Relaxed structures: amorphous Si52Ta36Sr12 oxide

A learned potential made each cell by melting and quenching, and set its density. DFT then relaxed only the atoms.

A cell of the glass (O56Si14Sr3Ta10), relaxed in r2SCAN:
83
Lattice="10.7914 0 0 0 10.7914 0 0 0 10.7914" pbc="T T T"
O 0.164 9.548 0.046
Si 10.779 5.171 0.149
O 7.018 0.137 0.178
Si 4.873 3.32 0.34
Ta 5.088 6.785 0.428
O 0.447 6.728 0.575
O 2.477 0.339 0.931
Si 4.086 0.594 0.851
O 5.143 4.772 1.008
Ta 8.492 0.773 1.247
O 10.42 0.977 1.386
O 4.29 2.166 1.404
O 10.447 4.353 1.504
Ta 0.882 10.434 1.612
O 4.104 7.679 1.703
O 4.756 10.312 1.815
O 6.532 7.582 1.852
Sr 7.881 4.625 1.982
O 7.866 2.19 2.117
Si 0.214 7.244 2.149
O 9.395 7.388 2.213
O 0.97 8.64 2.385
O 8.498 9.992 2.379
Si 0.34 4.446 3.031
Ta 7.805 8.216 2.97
O 0.71 6.057 3.123
Ta 4.69 8.999 3.315
O 1.519 3.495 3.381
O 1.028 0.29 3.468
Sr 3.179 1.941 3.859
O 9.743 4.148 3.877
O 6.437 9.265 4.025
O 7.816 6.796 4.23
O 3.957 10.298 4.326
O 4.176 7.521 4.459
Si 0.247 0.494 4.868
O 9.94 1.672 4.975
O 5.201 2.537 5.133
O 10.366 9.87 5.306
O 4.39 5.117 5.568
Ta 9.786 3.54 5.748
O 6.927 4.547 5.807
Si 4.5 6.724 5.827
O 1.487 0.939 5.877
Sr 5.884 0.246 6.041
Si 5.431 3.894 5.957
O 9.481 5.327 6.177
Ta 7.793 6.34 6.214
O 6.012 7.081 6.299
O 8.708 8.078 6.35
O 0.67 3.342 6.541
Si 9.605 9.353 6.646
O 3.595 7.24 7.1
Si 1.243 1.916 7.164
O 8.694 2.839 7.2
O 8.65 10.562 7.194
O 5.038 3.493 7.528
O 4.519 9.897 7.612
O 2.696 2.152 7.822
O 10.721 9.108 7.799
O 2.751 4.738 8.049
O 0.054 1.333 8.09
O 7.811 6.108 8.127
Ta 8.886 1.338 8.301
Si 3.626 3.407 8.296
O 6.847 1.09 8.458
Ta 3.885 8.502 8.501
O 1.123 6.652 8.818
Si 2.225 5.569 9.321
O 2.251 8.955 9.277
Ta 0.335 8.287 9.424
Si 8.305 6.357 9.632
O 9.287 7.667 9.636
O 5.197 8.119 9.849
Si 6.225 1.103 9.944
O 3.833 3.355 9.899
O 4.662 0.597 10.12
O 8.962 1.505 10.128
O 3.482 6.242 10.104
O 1.286 4.557 10.223
O 9.352 5.167 10.174
O 6.237 2.658 10.524
O 7.037 6.244 10.635

A cell of the glass (O56Si14Sr3Ta10), relaxed in r2SCAN:
83
Lattice="10.7914 0 0 0 10.7914 0 0 0 10.7914" pbc="T T T"
Ta 3.822 4.524 0.17
O 2.736 6.139 0.244
O 2.465 0.345 0.301
O 8.053 1.904 0.547
O 5.496 3.405 0.478
Ta 1.237 7.341 0.506
O 4.432 9.349 0.65
Si 8.923 8.827 0.709
O 10.641 0.874 0.764
O 10.537 8.533 0.782
O 8.264 7.437 1.331
Si 1.333 0.744 1.388
Ta 7.007 3.13 1.632
O 8.456 10.033 1.773
O 5.753 7.406 1.866
O 1.756 2.118 2.073
O 3.343 4.223 2.05
Si 4.953 8.786 2.079
O 6.993 4.991 2.194
O 9.001 3.38 2.427
O 1.482 7.189 2.404
O 1.37 10.354 2.518
O 5.951 9.877 2.739
Si 2.371 3.331 2.946
Ta 7.363 6.695 2.854
O 6.378 2.271 3.038
O 3.669 8.499 3.018
Si 7.545 9.909 3.103
O 0.983 4.153 3.397
O 9.211 6.044 3.425
Ta 9.906 4.369 3.61
Si 2.492 7.587 3.588
O 8.019 8.476 3.786
Si 1.008 10.27 4.082
O 3.078 2.782 4.29
O 10.246 10.137 4.339
O 7.752 0.016 4.451
O 2.864 6.292 4.464
O 6.375 6.544 4.542
O 1.607 8.669 4.602
O 1.701 0.586 4.975
O 9.237 3.88 5.288
Sr 6.228 1.91 5.534
Ta 8.862 9.475 5.578
O 4.416 8.326 5.687
Ta 2.013 2.32 5.908
Si 2.684 5.739 6.002
O 2.056 4.296 6.173
Ta 5.938 7.313 6.249
Si 1.194 8.325 6.304
O 7.518 8.318 6.311
O 10.394 8.462 6.317
O 4.871 0.151 6.436
O 0.173 2.337 6.488
O 1.641 6.818 6.635
Si 9.662 3.23 6.72
O 4.162 5.815 6.731
O 8.809 10.653 6.989
O 2.137 9.35 7.072
O 8.39 2.355 7.174
Ta 4.107 9.551 7.22
O 2.941 1.8 7.288
O 5.346 3.455 7.32
O 6.499 5.899 7.465
O 9.933 4.438 7.778
Si 5.194 4.946 7.784
O 5.38 8.321 7.97
Si 8.254 0.952 8.097
O 6.753 0.827 8.464
Sr 4.71 1.836 9.033
O 3.839 10.274 9.07
O 9.4 1.06 9.243
O 4.81 5.25 9.338
Ta 9.799 4.796 9.627
Sr 6.684 7.297 9.851
O 8.125 5.197 10.011
O 2.864 3.337 10.121
O 8.315 8.984 10.063
O 0.129 6.144 10.298
O 2.152 8.645 10.309
O 10.176 3.208 10.508
Si 3.218 9.846 10.478
Si 9.53 1.697 10.715

A cell of the glass (O56Si14Sr3Ta10), relaxed in r2SCAN:
83
Lattice="10.7914 0 0 0 10.7914 0 0 0 10.7914" pbc="T T T"
O 4.421 4.247 0.113
Si 10.131 3.572 0.419
O 6.558 2.505 0.641
Si 3.986 5.73 0.599
O 0.437 4.718 0.671
O 0.92 7.303 0.723
Si 10.199 0.765 0.786
O 0.201 2.195 0.799
O 8.701 1.007 1.332
O 5.203 6.499 1.278
O 8.859 3.619 1.414
O 7.435 7.535 1.439
Sr 2.683 2.933 1.518
Si 1.143 5.924 1.541
O 4.973 10.558 1.514
Si 7.815 2.36 1.613
O 2.713 5.478 1.652
O 0.177 10.421 1.672
O 2.62 0.604 2.237
Sr 9.678 8.063 2.499
Si 4.202 0.392 2.78
Si 1.405 10.485 2.766
Ta 6.203 6.818 2.941
O 0.43 6.137 2.958
O 1.901 8.974 3.033
O 4.641 1.937 3.083
O 7.303 2.316 3.126
O 5.449 4.855 3.252
O 1.677 3.773 3.58
O 4.691 7.573 3.742
O 7.604 6.01 3.931
Ta 5.885 3.26 4.007
O 7.211 8.522 3.972
O 0.768 0.408 4.064
O 4.112 10.266 4.109
Ta 3.061 8.423 4.577
Ta 1.153 5.085 4.656
O 2.294 6.723 4.773
O 9.857 9.35 4.767
O 10.126 4.896 5.079
O 7.215 3.793 5.238
Si 0.336 10.25 5.321
Ta 8.089 8.804 5.542
O 4.782 2.861 5.568
O 1.626 9.343 5.639
Ta 8.329 5.272 5.769
O 8.919 7.179 5.909
O 7.883 10.772 6.065
O 4.081 8.632 6.215
O 2.007 4.328 6.261
Sr 5.147 0.161 6.514
O 10.516 0.407 6.488
Ta 3.371 3.103 6.79
O 2.905 1.406 6.918
O 6.948 5.897 7.009
O 6.848 8.499 7.024
Si 9.028 0.403 7.149
O 8.971 4.3 7.324
Si 3.96 8.319 7.794
O 8.708 1.753 7.923
Si 6.565 7.15 7.929
O 9.019 9.864 8.125
O 4.967 7.127 8.19
O 2.458 7.923 8.208
O 4.277 3.41 8.388
Si 8.544 3.276 8.472
O 4.372 9.723 8.51
O 7.013 3.443 8.981
O 5.809 0.962 9.181
O 7.291 7.162 9.409
O 0.28 8.688 9.371
Si 9.763 9.575 9.524
O 9.614 3.481 9.701
Ta 5.416 2.765 9.869
Ta 1.989 8.114 10.041
O 10.19 0.25 10.069
O 3.249 6.683 10.318
Ta 4.73 10.542 10.332
O 6.16 9.245 10.496
O 3.983 1.559 10.633
O 2.935 9.572 10.637
Si 7.323 8.162 10.71
O 8.807 8.894 10.654

A cell of the glass (O56Si14Sr3Ta10), relaxed in r2SCAN:
83
Lattice="10.7914 0 0 0 10.7914 0 0 0 10.7914" pbc="T T T"
O 6.254 3.149 0.019
O 1.407 7.91 0.009
O 2.602 4.129 0.268
O 7.553 0.896 0.852
Si 6.514 10.343 0.878
Ta 7.806 2.724 1.152
Si 1.656 8.909 1.25
O 0.767 10.268 1.162
O 3.235 9.207 1.365
Ta 0.579 1.348 1.56
O 9.726 2.25 1.617
Si 2.907 3.761 1.796
O 7.701 9.415 1.837
O 2.149 2.34 1.96
Sr 8.485 6.704 2.029
O 7.358 4.51 2.077
O 5.415 10.398 2.125
O 4.504 3.691 2.165
O 1.216 8.095 2.556
O 2.264 4.908 2.723
Si 4.104 9.649 2.677
O 6.855 2.385 2.902
Ta 5.871 4.272 3.371
Si 8.165 9.555 3.378
O 0.661 0.92 3.51
O 4.605 8.284 3.462
O 9.557 8.735 3.49
O 10.231 6.102 3.595
O 6.38 6.233 3.61
O 3.149 10.528 3.645
O 8.238 0.277 3.922
Ta 0.307 7.627 4.129
Si 2.608 5.153 4.313
Si 5.863 7.648 4.253
O 7.108 8.679 4.285
O 4.25 4.999 4.419
O 9.122 3.057 4.604
Ta 7.743 1.97 4.683
O 1.868 6.552 4.754
Ta 1.71 0.229 4.915
O 6.227 3.308 5.039
O 2.003 3.969 5.221
O 1.004 9.382 5.177
Sr 10.529 4.678 5.675
O 5.485 7.457 5.838
O 10.005 7.345 5.875
O 3.396 0.45 6.118
Sr 3.976 3.336 6.45
O 7.978 1.24 6.455
O 1.039 1.278 6.504
O 3.525 5.78 7.136
Ta 4.347 7.326 7.308
O 3.156 8.796 7.284
O 9.173 9.71 7.322
Ta 9.493 7.839 7.544
Si 3.471 10.396 7.482
Si 8.636 0.432 7.695
O 9.368 5.692 7.868
O 4.99 10.452 8.035
O 9.902 1.23 8.338
Ta 1.017 1.517 8.48
O 5.521 2.166 8.49
O 1.94 3.254 8.49
O 7.825 7.667 8.547
O 0.257 7.797 8.543
O 2.384 0.2 8.565
O 6.836 4.533 8.66
O 7.44 0.302 8.771
O 5.291 7.327 8.949
Si 5.866 0.62 9.016
O 4.248 4.271 9.166
O 1.749 5.748 9.316
Si 5.725 3.558 9.357
Si 2.633 4.385 9.491
Ta 8.439 5.329 9.486
Si 6.675 7.712 9.722
Si 0.669 6.86 9.846
O 0.843 1.598 10.392
O 10.053 6.283 10.433
O 5.481 0.374 10.533
O 8.781 3.813 10.463
O 7.25 6.441 10.606
O 6.544 9.006 10.598

A cell of the glass (O52Si14Sr4Ta8), relaxed in r2SCAN:
78
Lattice="10.6116 0 0 0 10.6116 0 0 0 10.6116" pbc="T T T"
O 3.809 1.562 0.248
O 1.231 1.962 0.217
O 8.434 1.389 0.512
Si 5.725 7.411 0.692
O 4.614 8.592 0.695
O 9.827 3.962 0.849
O 9.064 9.299 0.802
O 9.412 6.647 1.143
O 5.906 3.14 1.304
O 5.212 6.04 1.46
O 1.864 6.095 1.487
O 7.024 7.848 1.519
Ta 2.66 1.728 1.62
Si 8.618 7.995 1.624
O 2.687 10.273 1.604
Si 9.463 5.169 1.841
O 2.648 3.668 1.922
Si 3.962 9.36 1.97
Ta 6.117 4.579 2.271
O 7.941 4.945 2.394
O 5.159 10.198 2.677
O 0.852 1.47 2.815
Ta 1.829 4.871 3.047
O 3.561 8.193 2.983
O 10.526 5.111 3.081
O 3.804 1.721 3.223
O 8.904 8.11 3.206
Si 4.99 0.791 3.743
O 6.416 1.506 3.955
O 3.014 5.946 4.021
O 5.624 4.39 4.099
Si 3.79 7.332 4.291
Ta 0.256 1.008 4.473
O 8.941 1.593 4.503
O 1.895 3.679 4.566
O 5.363 6.964 4.606
Si 8.891 8.936 4.572
O 10.227 9.822 4.616
O 7.593 9.894 4.782
Si 7.544 0.927 4.983
O 4.631 0.183 5.245
O 1.879 0.494 5.236
Si 5.865 5.529 5.241
O 7.521 5.512 5.515
O 3.075 8.122 5.476
O 8.826 7.902 5.814
O 0.231 2.38 5.963
Si 1.586 3.269 6.094
O 7.27 1.235 6.525
Si 8.236 6.6 6.549
Ta 3.345 0.588 6.571
O 5.068 5.235 6.583
Sr 8.643 3.228 6.733
O 2.761 2.41 6.832
O 1.232 4.593 6.931
Si 2.791 8.068 7.071
O 9.569 5.859 7.184
O 1.411 7.182 7.259
O 2.43 9.646 7.405
O 7.031 6.983 7.521
Sr 6.354 9.493 7.518
Si 0.55 5.861 7.635
O 4.157 7.613 7.77
O 4.502 0.561 8.016
Ta 5.373 5.89 8.432
O 9.689 2.983 8.819
O 6.198 4.341 8.854
O 0.673 5.655 9.241
O 3.717 5.573 9.486
O 7.393 10.279 9.474
O 10.111 0.326 9.701
Sr 1.944 10.37 9.748
Sr 5.936 1.924 9.757
O 6.078 7.082 9.797
O 2.107 8.024 9.977
Ta 2.151 6.288 10.264
Ta 10.013 2.319 10.44
Si 8.679 10.515 10.374

A cell of the glass (O54Si13Sr3Ta10), relaxed in r2SCAN:
80
Lattice="10.6601 0 0 0 10.6601 0 0 0 10.6601" pbc="T T T"
Ta 7.819 7.168 0.12
O 8.462 8.924 0.089
O 6.073 10.06 0.148
Si 0.57 0.762 0.183
O 0.733 2.357 0.228
Ta 4.874 2.713 0.202
O 3.841 8.86 0.173
Ta 7.751 0.096 0.284
O 1.301 5.051 0.449
O 1.564 7.772 0.524
O 1.751 10.469 0.762
O 7.03 1.835 0.919
O 5.416 4.497 0.854
Si 2.472 9.033 1.013
O 9.869 0.428 1.146
Si 1.751 6.349 1.296
O 4.257 1.497 1.471
O 8.964 6.52 1.512
O 6.503 7.408 1.54
O 3.351 6.179 1.662
Si 4.475 5.08 2.065
Sr 10.594 3.791 2.19
O 7.947 0.276 2.594
Si 7.341 1.921 2.562
O 0.757 6.429 2.602
O 2.73 8.817 2.597
Si 9.571 10.543 2.717
O 3.766 3.843 2.767
O 9.754 8.965 2.783
O 8.466 2.944 2.914
Si 6.344 7.127 3.102
O 5.518 5.705 3.208
Ta 3.851 1.96 3.444
O 1.828 2.139 3.427
O 5.984 2.106 3.38
Ta 9.68 7.06 3.356
O 10.345 0.713 3.84
O 7.756 7.046 3.849
O 5.39 8.257 3.785
O 3.754 0.125 3.908
O 9.737 5.272 4.182
Ta 3.699 8.883 4.261
Si 0.767 1.727 4.578
O 10.613 3.062 5.046
Sr 6.138 4.017 5.018
O 4.212 2.572 5.15
O 2.794 7.451 5.101
O 10.069 7.766 5.128
Si 10.369 4.609 5.525
O 1.5 1.018 5.81
O 1.142 5.254 5.895
O 4.08 9.535 6.101
O 4.302 5.306 6.174
O 6.822 1.159 6.486
Ta 2.766 6.082 6.604
Si 9.917 8.323 6.635
O 9.24 4.827 6.73
O 8.467 9.139 6.812
O 9.719 1.164 6.979
O 0.374 9.416 6.993
Sr 4.39 1.415 7.22
Ta 8.156 0.299 7.305
Ta 0.911 0.535 7.623
Si 3.604 9.135 7.588
O 10.056 7.094 7.696
O 3.074 7.638 7.759
O 2.614 10.363 8.038
Si 9.514 5.63 8.181
O 1.514 2.294 8.252
O 2.407 5.03 8.269
O 4.916 9.472 8.513
O 10.487 4.607 8.94
O 8.001 0.578 9.195
O 5.451 2.047 9.291
O 8.347 6.028 9.275
O 0.146 0.229 9.386
Ta 1.554 3.851 9.445
O 6.16 7.633 9.794
Si 5.207 8.904 10.011
O 3.237 3.325 10.23
